Relaxed crystal structures

Cr2GeO5 (C2/c), relaxed in r2SCAN+U:
{"group": "C2/c", "cell": {"a": 9.718, "b": 4.989, "c": 7.026, "beta": 112.27}, "sites": [["Ge", "4a", 0, 0, 0], ["Cr", "8f", 0.1244, 0.5106, 0.2175], ["O", "8f", 0.0809, 0.3289, 0.9502], ["O", "8f", 0.1828, 0.853, 0.1473], ["O", "4e", 0, 0.1878, 0.25]]}

AlCr3O6 (C2), relaxed in r2SCAN+U:
{"group": "C2", "cell": {"a": 9.417, "b": 4.924, "c": 8.517, "beta": 107.56}, "sites": [["Cr", "4c", 0.1464, -0.0019, 0.0472], ["Cr", "4c", 0.1479, 0.5007, 0.5506], ["Al", "4c", 0.5976, -0.0015, 0.1981], ["Cr", "4c", 0.6043, 0.5, 0.7024], ["O", "2a", 0, 0.3152, 0], ["O", "2b", 0, 0.8075, 0.5], ["O", "4c", 0.0021, 0.8339, 0.1536], ["O", "4c", -0.0017, 0.3533, 0.6587], ["O", "4c", 0.7435, 0.701, 0.2485], ["O", "4c", 0.7456, 0.1519, 0.3971], ["O", "4c", 0.7448, 0.1465, 0.0973]]}

YCrGeO5 (C2/c), relaxed in r2SCAN+U:
{"group": "C2/c", "cell": {"a": 6.599, "b": 8.81, "c": 7.024, "beta": 113.26}, "sites": [["Y", "4e", 0, 0.1749, 0.25], ["Cr", "4b", 0.5, 0, 0.5], ["Ge", "4e", 0, 0.1784, 0.75], ["O", "4e", 0.5, 0.0839, 0.75], ["O", "8f", 0.1806, 0.0534, 0.9328], ["O", "8f", 0.3855, 0.2105, 0.3896]]}

Cr2SiO5 (C2/c), relaxed in r2SCAN+U:
{"group": "C2/c", "cell": {"a": 9.625, "b": 4.838, "c": 6.874, "beta": 112.56}, "sites": [["Si", "4a", 0, 0, 0], ["Cr", "8f", 0.1256, 0.5109, 0.2216], ["O", "8f", 0.0788, 0.3148, 0.9533], ["O", "8f", 0.1762, 0.862, 0.1393], ["O", "4e", 0, 0.1736, 0.25]]}
